Relaxed structures from a DFT study of Si substituting for Ni at the Σ5 (310)[001] symmetric tilt grain boundary in fluorite NiSi2

They can include metastable forms and reference structures, such as a clean host or a free molecule. Learned potentials proposed many of the starting structures, and made any amorphous part.

A periodic cell (Ni55Si113), relaxed in r2SCAN with the first 26 atoms held:
168
Lattice="5.3861 8.5162 0 -5.3861 8.5162 0 0 0 24.5604" pbc="T T T"
Ni -2.555 5.174 0.981
Ni 2.831 5.174 0.981
Si -3.897 9 1.099
Si 1.489 9.001 1.099
Si -1.43 9.138 1.162
Si 3.956 9.138 1.162
Ni 0.074 2.162 1.95
Ni 0.074 10.678 1.95
Ni -0.148 6.167 22.592
Ni -0.148 14.683 22.592
Si -3.992 10.443 22.722
Si 1.394 10.443 22.722
Si -1.388 10.543 22.737
Si 3.998 10.544 22.737
Si -1.474 4.523 23.595
Si -1.474 13.039 23.595
Si 1.407 4.787 23.678
Ni -2.56 8.873 23.684
Ni 2.826 8.874 23.684
Si 1.407 13.303 23.678
Ni -4.142 7.049 24.383
Si -1.248 7.027 24.362
Ni 1.244 7.049 24.383
Si 4.138 7.027 24.362
Si 0.133 2.947 24.469
Si 0.133 11.463 24.469
Si -3.951 6.645 2.027
Si 1.432 6.643 2.029
Si -1.294 6.658 2.139
Si 4.089 6.66 2.136
Si -1.293 3.99 2.629
Si 1.468 3.996 2.635
Si -1.293 12.504 2.628
Si 1.47 12.51 2.635
Ni -2.603 8.308 3.018
Ni 2.778 8.308 3.018
Ni 0.087 14.23 3.643
Ni 0.085 5.713 3.657
Si -3.972 10.009 3.681
Si -1.243 10.015 3.711
Si 1.411 10.01 3.684
Si 4.139 10.015 3.71
Ni -2.61 11.716 4.492
Ni 2.774 11.717 4.497
Si -3.979 7.406 4.576
Si -1.244 7.427 4.623
Si 1.405 7.412 4.58
Si 4.144 7.423 4.615
Si -1.272 4.865 5.324
Si 1.433 4.859 5.321
Si -1.27 13.383 5.309
Si 1.43 13.382 5.311
Ni 0.098 0.611 5.418
Ni 0.098 9.135 5.432
Si -1.278 2.302 6.191
Ni 2.765 6.545 6.25
Si -3.923 10.818 6.195
Si -1.28 10.83 6.202
Si 1.457 10.832 6.206
Ni -2.63 6.547 6.257
Ni 0.085 3.999 7.009
Ni 0.079 12.537 6.994
Si 1.425 8.247 7.099
Si -3.967 8.257 7.098
Si -1.268 8.255 7.097
Si 4.123 8.252 7.082
Si -1.277 5.676 7.905
Si 1.412 5.685 7.906
Ni -2.579 9.931 7.932
Ni 2.798 9.924 7.925
Si -1.273 14.196 7.91
Si 1.398 14.208 7.915
Si -1.295 3.167 8.679
Si 1.482 3.15 8.671
Si -1.231 11.661 8.717
Si 1.423 11.652 8.684
Ni 0.046 7.375 8.755
Ni 0.032 15.918 8.781
Ni -2.634 4.797 9.568
Ni 2.779 4.801 9.569
Si -3.915 9.027 9.607
Si 1.391 9.064 9.597
Si 3.978 9.03 9.793
Si -1.281 9.107 9.792
Ni 0.158 10.842 10.34
Si 1.372 6.484 10.444
Si -1.37 6.559 10.417
Si 3.996 6.557 10.449
Si 0.088 2.32 10.528
Si -4.008 6.473 10.461
Si 1.401 12.519 11.331
Si 1.569 4.082 11.407
Ni -2.762 8.083 11.41
Ni 2.546 8.114 11.422
Si -1.368 12.256 11.398
Si -1.569 3.845 11.495
Ni 3.94 10.078 12.001
Ni -1.33 10.013 12.089
Si 1.353 10.035 12.07
Si -3.697 10.061 12.102
Si -0.132 5.569 12.209
Si -0.129 14.115 12.219
Ni -2.746 11.908 13.345
Ni 2.505 11.895 13.329
Si -1.468 8.031 13.411
Si 3.9 8.074 13.389
Si -3.944 7.912 13.454
Si 1.422 7.913 13.461
Ni -0.059 6.35 14.25
Ni -0.068 14.909 14.247
Si -1.396 10.364 14.336
Si 3.96 10.391 14.286
Si -4.093 10.37 14.418
Si 1.264 10.354 14.424
Si -1.473 4.524 14.932
Si 1.311 4.535 14.94
Si -1.429 13.059 14.962
Si 1.272 13.062 14.956
Ni -2.759 8.727 15.318
Ni 2.612 8.738 15.307
Ni -0.085 2.806 15.922
Si -4.128 7.03 16.008
Si -1.403 7.018 15.982
Si 1.26 7.021 16.005
Si 3.974 7.035 15.981
Ni -0.076 11.321 15.966
Ni -2.771 5.319 16.793
Ni 2.621 5.321 16.796
Si -4.139 9.608 16.907
Si -1.397 9.625 16.886
Si 1.254 9.611 16.919
Si 3.987 9.627 16.87
Si -1.431 3.645 17.601
Si 1.279 3.643 17.6
Si -1.435 12.164 17.619
Si 1.288 12.16 17.621
Ni -0.087 7.901 17.718
Ni -0.093 16.42 17.718
Si -1.45 6.205 18.498
Si 1.282 6.205 18.497
Si -1.449 14.723 18.502
Si 1.279 14.725 18.497
Ni -2.764 10.479 18.552
Ni 2.636 10.478 18.557
Ni -0.077 4.498 19.27
Ni -0.076 13.019 19.281
Si -4.118 8.769 19.395
Si -1.42 8.772 19.398
Si 1.272 8.77 19.395
Si 3.968 8.771 19.402
Si -1.394 2.828 20.203
Si 1.266 2.837 20.199
Ni -2.799 7.086 20.21
Ni 2.586 7.086 20.212
Si -1.4 11.346 20.2
Si 1.27 11.355 20.198
Si -1.439 5.364 20.968
Si 1.25 5.356 20.995
Si -1.441 13.881 20.973
Si 1.252 13.874 20.999
Ni -0.038 1.127 21.06
Ni -0.039 9.647 21.054
Ni -2.773 12.221 21.84
Ni 2.615 12.221 21.84
Si -1.415 7.946 21.88
Si 3.971 7.946 21.881
Si -4.076 7.909 22.088
Si 1.309 7.909 22.087

A periodic cell (Ni55Si113), relaxed in r2SCAN with the first 26 atoms held:
168
Lattice="5.3861 8.5162 0 -5.3861 8.5162 0 0 0 24.5604" pbc="T T T"
Ni -2.555 5.174 0.981
Ni 2.831 5.174 0.981
Si -3.897 9 1.099
Si 1.489 9.001 1.099
Si -1.43 9.138 1.162
Si 3.956 9.138 1.162
Ni 0.074 2.162 1.95
Ni 0.074 10.678 1.95
Ni -0.148 6.167 22.592
Ni -0.148 14.683 22.592
Si -3.992 10.443 22.722
Si 1.394 10.443 22.722
Si -1.388 10.543 22.737
Si 3.998 10.544 22.737
Si -1.474 4.523 23.595
Si -1.474 13.039 23.595
Si 1.407 4.787 23.678
Ni -2.56 8.873 23.684
Ni 2.826 8.874 23.684
Si 1.407 13.303 23.678
Ni -4.142 7.049 24.383
Si -1.248 7.027 24.362
Ni 1.244 7.049 24.383
Si 4.138 7.027 24.362
Si 0.133 2.947 24.469
Si 0.133 11.463 24.469
Si -3.955 6.645 2.027
Si 1.432 6.647 2.025
Si -1.3 6.665 2.136
Si 4.088 6.662 2.137
Si -1.294 3.989 2.627
Si 1.467 3.996 2.631
Si -1.294 12.505 2.626
Si 1.465 12.512 2.633
Ni -2.61 8.312 3.019
Ni 2.777 8.309 3.018
Ni 0.084 5.717 3.64
Ni 0.081 14.231 3.648
Si -3.977 10.011 3.684
Si -1.248 10.017 3.71
Si 1.41 10.009 3.685
Si 4.135 10.017 3.708
Ni -2.614 11.721 4.492
Ni 2.769 11.719 4.494
Si -3.987 7.412 4.576
Si -1.246 7.426 4.618
Si 1.404 7.41 4.578
Si 4.135 7.426 4.621
Si -1.28 4.875 5.304
Si 1.429 4.87 5.307
Si -1.277 13.387 5.317
Si 1.427 13.382 5.314
Ni 0.088 0.615 5.421
Ni 0.096 9.127 5.424
Si -1.283 2.31 6.195
Si 1.447 2.315 6.19
Si -1.278 10.825 6.191
Si 1.452 10.826 6.199
Ni 2.755 6.549 6.263
Ni -2.631 6.551 6.253
Ni 0.071 4.016 6.969
Ni 0.078 12.522 6.989
Si -3.973 8.254 7.094
Si -1.27 8.258 7.093
Si 1.417 8.257 7.107
Si 4.114 8.26 7.096
Si -1.275 5.67 7.9
Si 1.389 5.681 7.907
Ni -2.595 9.946 7.896
Ni 2.797 9.942 7.914
Si -1.273 14.184 7.907
Si 1.396 14.197 7.9
Si -1.256 3.155 8.692
Si 1.434 3.153 8.653
Si -1.264 11.668 8.698
Si 1.431 11.653 8.685
Ni 0.031 7.379 8.765
Ni 0.034 15.893 8.757
Ni -2.621 4.798 9.548
Ni 2.759 4.804 9.551
Si -3.981 9.073 9.557
Si 1.415 9.082 9.586
Si -1.326 9.1 9.756
Si 4.079 9.118 9.791
Ni 0.148 2.342 10.272
Ni 0.12 10.838 10.296
Si -4.018 6.459 10.441
Si 1.384 6.494 10.446
Si -1.394 6.563 10.435
Si 3.985 6.588 10.421
Si 1.474 3.971 11.305
Si 1.468 12.472 11.292
Si -1.404 3.697 11.385
Ni -2.842 8.127 11.374
Ni 2.568 8.176 11.384
Si -1.437 12.215 11.388
Si -4.034 10.026 11.986
Ni 4.268 9.939 12.131
Ni -1.328 9.964 12.059
Si 1.139 9.954 12.094
Si -0.11 5.533 12.17
Si -0.16 14.042 12.155
Ni 2.556 11.837 13.223
Si -1.457 7.943 13.273
Ni -2.865 11.762 13.276
Si -4.028 7.82 13.359
Si 1.441 7.87 13.426
Si 3.875 7.998 13.362
Ni -0.039 6.316 14.204
Ni -0.136 14.809 14.193
Si 1.094 1.797 14.321
Si -1.34 10.398 14.264
Si 3.914 10.377 14.306
Si 1.313 10.363 14.412
Si -1.484 4.507 14.886
Si 1.289 4.484 14.912
Si -1.495 12.993 14.91
Si 1.3 13.022 14.877
Si -2.744 8.644 15.261
Ni 2.611 8.713 15.285
Ni -0.131 2.817 15.934
Ni -0.048 11.324 15.93
Si -4.238 6.91 15.973
Si -1.295 6.923 16.006
Si 1.27 7 15.988
Si 3.956 7.006 15.956
Ni -2.776 5.314 16.777
Ni 2.614 5.304 16.779
Si 1.279 9.599 16.91
Si 3.955 9.62 16.868
Si -4.199 9.659 16.919
Si -1.318 9.656 16.917
Si -1.445 3.653 17.616
Si 1.264 3.654 17.595
Si -1.417 12.175 17.598
Si 1.287 12.164 17.613
Ni -0.052 7.892 17.739
Ni -0.106 16.417 17.702
Si -1.454 6.207 18.502
Si 1.297 6.192 18.501
Ni -2.754 10.481 18.536
Si -1.453 14.714 18.492
Si 1.283 14.729 18.492
Ni 2.628 10.478 18.561
Ni -0.079 4.502 19.28
Ni -0.074 13.02 19.278
Si -4.118 8.763 19.384
Si -1.414 8.765 19.404
Si 1.279 8.767 19.41
Si 3.971 8.769 19.397
Si -1.396 2.828 20.203
Si 1.27 2.834 20.189
Ni -2.801 7.084 20.212
Ni 2.599 7.08 20.215
Si -1.396 11.342 20.194
Si 1.267 11.354 20.198
Si -1.44 5.363 20.971
Si 1.253 5.356 20.997
Si -1.435 13.876 20.971
Si 1.251 13.873 20.997
Ni -0.035 1.128 21.056
Ni -0.039 9.646 21.062
Ni -2.772 12.217 21.835
Ni 2.613 12.22 21.841
Si -1.415 7.945 21.88
Si 3.976 7.946 21.882
Si -4.077 7.909 22.085
Si 1.313 7.906 22.086

A slab (Ni55Si113), relaxed in r2SCAN with the first 26 atoms held:
168
Lattice="5.3861 8.5162 0 -5.3861 8.5162 0 0 0 37.64" pbc="T T F"
Ni -0.23 6.217 18.13
Ni -0.23 14.733 18.13
Si -4.056 10.479 18.212
Si 1.33 10.479 18.212
Si -1.439 10.577 18.234
Si 3.947 10.577 18.234
Si -1.525 4.531 19.101
Si -1.525 13.046 19.101
Si 1.354 4.805 19.171
Ni -2.628 8.946 19.198
Ni 2.758 8.946 19.198
Si 1.354 13.321 19.171
Ni -4.043 7.02 19.839
Si -1.496 6.996 19.829
Ni 1.343 7.019 19.839
Si 3.89 6.996 19.829
Si 0.082 2.97 19.974
Si 0.082 11.487 19.974
Ni -2.606 5.163 21.07
Ni 2.78 5.162 21.07
Si -3.947 8.991 21.174
Si 1.439 8.991 21.174
Si -1.452 9.127 21.224
Si 3.934 9.127 21.224
Ni 0.034 2.175 22.011
Ni 0.034 10.691 22.011
Si 2.555 4.21 6.507
Si 2.555 12.726 6.508
Si 1.26 2.432 7.276
Si 1.26 10.948 7.277
Si -0.974 3.221 7.65
Si -0.974 11.737 7.65
Si 0.85 4.914 8.059
Si 0.85 13.43 8.06
Ni -0.114 0.995 8.22
Ni -0.114 9.512 8.22
Si -4.032 7.879 8.911
Si -1.598 7.872 8.908
Si 1.354 7.879 8.911
Si 3.789 7.872 8.908
Ni -2.832 12.039 9.003
Ni 2.554 12.039 9.003
Ni -0.074 6.22 9.738
Ni -0.074 14.735 9.738
Si -4.156 10.374 9.834
Si -1.477 10.366 9.805
Si 1.23 10.374 9.834
Si 3.909 10.366 9.805
Si -1.466 4.525 10.548
Si -1.466 13.041 10.548
Si 1.225 4.483 10.594
Si 1.225 12.999 10.594
Ni -2.823 8.769 10.791
Ni 2.563 8.769 10.791
Si -1.448 7.043 11.4
Si 3.938 7.043 11.4
Si -4.187 7.051 11.44
Si 1.199 7.051 11.441
Ni -0.121 2.787 11.504
Ni -0.121 11.303 11.504
Ni -2.819 5.379 12.316
Ni 2.567 5.379 12.316
Si -4.18 9.618 12.386
Si -1.467 9.634 12.374
Si 1.206 9.618 12.386
Si 3.919 9.634 12.374
Si -1.483 3.672 13.128
Si 1.235 3.669 13.149
Si -1.483 12.188 13.128
Si 1.235 12.186 13.149
Ni -0.151 7.904 13.173
Ni -0.151 16.42 13.173
Si -1.508 6.243 14.02
Si 1.222 6.242 14.003
Si 3.878 6.242 14.019
Si 1.222 14.758 14.003
Ni -2.815 10.507 14.057
Ni 2.571 10.507 14.057
Ni -0.132 4.534 14.799
Ni -0.132 13.05 14.799
Si -4.182 8.796 14.866
Si -1.473 8.793 14.881
Si 1.204 8.796 14.866
Si 3.913 8.793 14.881
Si -1.454 2.858 15.702
Si 1.209 2.863 15.707
Ni -2.866 7.132 15.729
Ni 2.52 7.132 15.727
Si -1.454 11.374 15.702
Si 1.209 11.379 15.706
Ni -0.098 1.148 16.544
Si -1.499 5.408 16.482
Si 1.181 5.405 16.519
Ni -0.098 9.664 16.545
Si -1.499 13.924 16.482
Si 1.181 13.921 16.519
Ni -2.83 12.258 17.336
Ni 2.556 12.257 17.336
Si -1.475 7.993 17.392
Si 3.91 7.993 17.391
Si -4.137 7.938 17.601
Si 1.25 7.938 17.6
Si -3.999 6.658 22.082
Si 1.381 6.657 22.083
Si -1.306 6.676 22.176
Si 4.087 6.675 22.177
Si -1.336 3.993 22.705
Si 1.426 3.997 22.716
Si -1.331 12.509 22.715
Si 1.432 12.514 22.706
Ni -2.645 8.305 23.076
Ni 2.742 8.313 23.068
Ni 0.039 5.704 23.707
Si -3.999 10.022 23.746
Si 1.382 10.022 23.746
Ni 0.062 14.221 23.707
Si -1.299 10.025 23.769
Si 4.093 10.026 23.769
Si 1.365 7.405 24.624
Ni -2.65 11.719 24.57
Ni 2.736 11.724 24.556
Si -4.004 7.402 24.654
Si -1.287 7.415 24.681
Si 4.118 7.418 24.652
Ni 0.063 0.624 25.442
Si -1.3 4.861 25.401
Si 1.378 4.851 25.391
Ni 0.048 9.14 25.442
Si -1.284 13.369 25.386
Si 1.394 13.376 25.407
Si -1.305 2.321 26.267
Si 1.407 2.316 26.294
Ni -2.647 6.533 26.331
Ni 2.738 6.522 26.256
Si -1.311 10.831 26.293
Si 1.402 10.838 26.268
Ni 0.036 3.997 27.088
Si -3.981 8.273 27.137
Si -1.307 8.272 27.138
Si 1.427 8.263 27.078
Si 4.058 8.262 27.079
Ni 0.053 12.513 27.088
Ni -2.641 9.942 27.939
Ni 2.745 9.945 27.902
Si -1.277 5.685 28.017
Si 1.397 5.668 27.952
Si -1.306 14.186 27.954
Si 1.37 14.199 28.016
Ni 0.104 7.416 28.672
Ni -0.009 15.932 28.672
Si -1.334 3.167 28.884
Si 1.422 3.153 28.884
Si -1.327 11.67 28.89
Si 1.429 11.681 28.879
Ni -2.647 4.898 29.646
Ni 2.738 4.893 29.59
Si -3.986 9.019 29.737
Si -1.304 9.021 29.747
Si 1.441 9.053 29.663
Si 4.042 9.055 29.671
Ni 0.032 2.159 30.304
Ni 0.068 10.674 30.303
Si -1.088 6.47 30.481
Si 1.34 6.484 30.483
Si -1.249 14.996 30.482
Si 1.177 14.985 30.485
Ni -2.649 7.906 31.124
Si 2.737 8.222 31.579

A slab (Ni55Si113), relaxed in r2SCAN with the first 26 atoms held:
168
Lattice="5.3861 8.5162 0 -5.3861 8.5162 0 0 0 37.64" pbc="T T F"
Ni -0.23 6.217 18.13
Ni -0.23 14.733 18.13
Si -4.056 10.479 18.212
Si 1.33 10.479 18.212
Si -1.439 10.577 18.234
Si 3.947 10.577 18.234
Si -1.525 4.531 19.101
Si -1.525 13.046 19.101
Si 1.354 4.805 19.171
Ni -2.628 8.946 19.198
Ni 2.758 8.946 19.198
Si 1.354 13.321 19.171
Ni -4.043 7.02 19.839
Si -1.496 6.996 19.829
Ni 1.343 7.019 19.839
Si 3.89 6.996 19.829
Si 0.082 2.97 19.974
Si 0.082 11.487 19.974
Ni -2.606 5.163 21.07
Ni 2.78 5.162 21.07
Si -3.947 8.991 21.174
Si 1.439 8.991 21.174
Si -1.452 9.127 21.224
Si 3.934 9.127 21.224
Ni 0.034 2.175 22.011
Ni 0.034 10.691 22.011
Si 2.556 4.21 6.508
Si 2.555 12.727 6.508
Si 1.26 2.432 7.276
Si 1.262 10.946 7.275
Si -0.973 3.222 7.649
Si -0.973 11.735 7.649
Si 0.851 4.915 8.059
Si 0.85 13.43 8.059
Ni -0.114 0.996 8.22
Ni -0.113 9.512 8.219
Si -4.032 7.879 8.91
Si -1.597 7.872 8.907
Si 1.354 7.879 8.909
Si 3.789 7.872 8.907
Ni -2.832 12.039 9.002
Ni 2.555 12.038 9.003
Ni -0.074 6.22 9.738
Ni -0.074 14.736 9.738
Si -4.155 10.375 9.833
Si -1.476 10.366 9.804
Si 1.23 10.374 9.833
Si 3.91 10.366 9.804
Si -1.466 4.525 10.547
Si -1.466 13.041 10.548
Si 1.226 4.483 10.594
Si 1.226 12.999 10.593
Ni -2.822 8.769 10.79
Ni 2.563 8.769 10.79
Si -1.448 7.043 11.399
Si 3.938 7.043 11.399
Si -4.186 7.051 11.44
Si 1.2 7.051 11.44
Ni -0.121 2.787 11.504
Ni -0.12 11.303 11.504
Ni -2.819 5.379 12.316
Ni 2.567 5.379 12.316
Si -4.179 9.618 12.385
Si -1.466 9.634 12.373
Si 1.207 9.617 12.385
Si 3.92 9.633 12.373
Si -1.483 3.672 13.128
Si 1.235 3.669 13.149
Si -1.483 12.188 13.128
Si 1.235 12.186 13.149
Ni -0.15 7.904 13.172
Ni -0.15 16.42 13.172
Si -1.508 6.243 14.019
Si 1.223 6.242 14.003
Si 3.878 6.242 14.019
Si 1.222 14.758 14.003
Ni -2.815 10.507 14.057
Ni 2.572 10.506 14.057
Ni -0.132 4.534 14.799
Ni -0.132 13.05 14.799
Si -4.182 8.796 14.865
Si -1.473 8.793 14.88
Si 1.205 8.796 14.866
Si 3.914 8.792 14.88
Si -1.454 2.858 15.701
Si 1.209 2.863 15.706
Ni -2.866 7.132 15.728
Ni 2.521 7.132 15.728
Si -1.454 11.374 15.701
Si 1.209 11.379 15.706
Ni -0.098 1.147 16.544
Si -1.499 5.408 16.482
Si 1.182 5.405 16.519
Ni -0.097 9.663 16.544
Si -1.499 13.924 16.482
Si 1.181 13.921 16.519
Ni -2.83 12.257 17.335
Ni 2.556 12.258 17.336
Si -1.475 7.993 17.391
Si 3.911 7.993 17.391
Si -4.136 7.938 17.6
Si 1.25 7.938 17.601
Si -3.999 6.659 22.082
Si 1.381 6.654 22.088
Si -1.298 6.67 22.182
Si 4.081 6.678 22.175
Si -1.334 3.994 22.712
Si 1.43 3.998 22.713
Si -1.334 12.508 22.71
Si 1.43 12.512 22.71
Ni -2.636 8.31 23.073
Ni 2.734 8.31 23.074
Ni 0.052 5.7 23.727
Si -3.997 10.025 23.736
Ni 0.051 14.217 23.699
Si -1.292 10.031 23.775
Si 1.382 10.029 23.75
Si 4.086 10.029 23.76
Si -4.012 7.399 24.628
Si 1.369 7.415 24.648
Ni -2.651 11.724 24.57
Ni 2.738 11.725 24.571
Si -1.27 7.43 24.673
Si 4.109 7.413 24.658
Ni 0.056 0.626 25.428
Si -1.289 4.852 25.414
Si 1.385 4.851 25.421
Si -1.29 13.377 25.392
Si 1.385 13.377 25.398
Ni 0.057 9.163 25.462
Si -1.303 2.316 26.271
Si 1.401 2.317 26.27
Ni -2.645 6.532 26.288
Ni 2.739 6.53 26.291
Si -1.32 10.846 26.3
Si 1.418 10.847 26.303
Ni 0.045 3.976 27.13
Si -3.963 8.273 27.084
Si -1.337 8.291 27.113
Si 1.438 8.291 27.112
Si 4.064 8.271 27.085
Ni 0.046 12.525 27.092
Ni -2.675 9.96 27.949
Ni 2.781 9.958 27.95
Si -1.284 5.696 27.976
Si 1.378 5.69 27.978
Si -1.297 14.194 27.985
Si 1.394 14.194 27.981
Ni 0.049 7.431 28.629
Ni 0.05 15.938 28.627
Si -1.299 3.135 28.911
Si 1.4 3.138 28.906
Si -1.334 11.693 28.885
Si 1.434 11.692 28.881
Ni -2.618 4.895 29.609
Ni 2.713 4.896 29.612
Si -4.015 9.042 29.674
Si -1.289 9.036 29.735
Si 1.39 9.032 29.726
Si 4.117 9.045 29.682
Ni 0.053 10.705 30.289
Si -1.15 6.498 30.456
Si 1.242 6.501 30.462
Si -1.149 14.992 30.458
Si 1.244 14.996 30.465
Si 0.058 2.281 30.817
Ni -2.675 7.997 31.114
Ni 2.771 7.995 31.112

A slab (Ni55Si113), relaxed in r2SCAN with the first 26 atoms held:
168
Lattice="5.3861 8.5162 0 -5.3861 8.5162 0 0 0 37.64" pbc="T T F"
Ni -0.23 6.217 18.13
Ni -0.23 14.733 18.13
Si -4.056 10.479 18.212
Si 1.33 10.479 18.212
Si -1.439 10.577 18.234
Si 3.947 10.577 18.234
Si -1.525 4.531 19.101
Si -1.525 13.046 19.101
Si 1.354 4.805 19.171
Ni -2.628 8.946 19.198
Ni 2.758 8.946 19.198
Si 1.354 13.321 19.171
Ni -4.043 7.02 19.839
Si -1.496 6.996 19.829
Ni 1.343 7.019 19.839
Si 3.89 6.996 19.829
Si 0.082 2.97 19.974
Si 0.082 11.487 19.974
Ni -2.606 5.163 21.07
Ni 2.78 5.162 21.07
Si -3.947 8.991 21.174
Si 1.439 8.991 21.174
Si -1.452 9.127 21.224
Si 3.934 9.127 21.224
Ni 0.034 2.175 22.011
Ni 0.034 10.691 22.011
Si 2.497 4.543 6.641
Si 2.444 12.737 6.568
Si 1.34 2.542 7.28
Si -1.002 3.294 7.616
Si 0.699 11.53 7.586
Si -0.207 9.356 8.014
Si 0.725 4.994 8.086
Si -0.987 13.162 8.075
Ni -0.158 1.147 8.158
Si -3.5 5.763 8.293
Si -1.773 7.52 8.84
Si 3.803 7.942 8.799
Si 1.392 7.837 8.921
Si -4.228 7.999 8.864
Ni -2.858 12.081 9.003
Ni 2.571 12.18 9.065
Ni -0.138 14.697 9.613
Si 1.192 1.934 9.83
Ni -0.047 6.24 9.826
Si -1.501 10.409 9.78
Si 1.217 10.47 9.818
Si 3.92 10.466 9.804
Si -1.441 4.546 10.641
Si 1.22 4.5 10.623
Ni -2.864 8.703 10.642
Si -1.47 13.021 10.581
Si 1.196 13.056 10.644
Ni 2.572 8.835 10.735
Si 3.924 7.076 11.349
Si -4.225 7.028 11.418
Si -1.47 7.052 11.443
Ni -0.113 2.808 11.539
Si 1.231 7.109 11.477
Ni -0.149 11.311 11.5
Ni 2.593 5.397 12.304
Si -4.168 9.607 12.334
Si -1.499 9.608 12.29
Ni -2.844 5.392 12.359
Si 1.209 9.639 12.374
Si 3.912 9.659 12.366
Ni -0.157 16.426 13.128
Si -1.492 3.681 13.153
Si 1.25 3.692 13.157
Ni -0.158 7.935 13.167
Si -1.485 12.19 13.152
Si 1.216 12.186 13.159
Si -1.51 6.261 14.028
Si 1.22 6.26 13.995
Si 3.89 6.25 14.015
Ni -2.812 10.487 14.013
Si 1.204 14.774 14.027
Ni 2.565 10.512 14.056
Ni -0.124 4.552 14.798
Si -4.189 8.796 14.845
Ni -0.139 13.051 14.813
Si -1.47 8.802 14.882
Si 1.197 8.811 14.87
Si 3.915 8.798 14.861
Si -1.452 2.868 15.701
Si 1.213 2.86 15.687
Ni -2.868 7.144 15.733
Ni 2.522 7.139 15.712
Si -1.462 11.363 15.693
Si 1.208 11.38 15.711
Ni -0.097 1.149 16.53
Si -1.5 5.413 16.484
Si 1.185 5.411 16.522
Si -1.506 13.927 16.484
Si 1.183 13.925 16.524
Ni -0.1 9.667 16.552
Ni -2.832 12.252 17.327
Ni 2.558 12.26 17.337
Si -1.477 7.996 17.394
Si 3.912 7.996 17.386
Si -4.136 7.943 17.605
Si 1.25 7.938 17.598
Si -4.003 6.657 22.083
Si 1.383 6.657 22.082
Si -1.303 6.676 22.177
Si 4.084 6.674 22.176
Si -1.336 3.991 22.709
Si 1.429 3.996 22.71
Si -1.336 12.507 22.71
Si 1.429 12.512 22.71
Ni -2.646 8.307 23.075
Ni 2.741 8.306 23.074
Ni 0.05 5.702 23.704
Si -4.003 10.02 23.746
Si 1.383 10.02 23.746
Ni 0.05 14.218 23.705
Si -1.296 10.024 23.769
Si 4.09 10.024 23.768
Si -4.014 7.399 24.641
Si 1.372 7.399 24.641
Ni -2.651 11.719 24.561
Ni 2.735 11.718 24.56
Si -1.279 7.412 24.668
Si 4.108 7.412 24.668
Ni 0.054 0.622 25.443
Si 1.382 4.849 25.398
Si -1.29 4.851 25.392
Ni 0.054 9.138 25.443
Si -1.29 13.367 25.393
Si 1.382 13.365 25.398
Si -1.314 2.313 26.28
Si 1.408 2.313 26.28
Ni -2.649 6.515 26.29
Ni 2.737 6.515 26.29
Si -1.314 10.829 26.28
Si 1.408 10.83 26.28
Ni 0.044 3.988 27.087
Si -3.963 8.264 27.103
Si -1.329 8.264 27.104
Si 1.423 8.264 27.103
Si 4.057 8.264 27.104
Ni 0.044 12.504 27.087
Ni -2.643 9.939 27.924
Ni 2.743 9.94 27.924
Si -1.293 5.668 27.983
Si 1.383 5.667 27.982
Si -1.293 14.184 27.982
Si 1.383 14.184 27.983
Ni 0.045 7.408 28.638
Ni 0.044 15.924 28.638
Si -1.333 3.154 28.884
Si 1.426 3.151 28.878
Si -1.333 11.67 28.884
Si 1.426 11.668 28.878
Ni -2.649 4.889 29.619
Ni 2.737 4.888 29.618
Si -3.997 9.03 29.715
Si -1.296 9.032 29.721
Si 1.389 9.031 29.714
Si 4.09 9.033 29.721
Ni 0.049 2.18 30.316
Ni 0.049 10.696 30.316
Si -1.155 6.485 30.468
Si 1.248 6.484 30.469
Si -1.158 15.002 30.468
Si 1.245 14.999 30.469
Ni -2.648 7.992 31.139
Ni 2.738 7.996 31.14
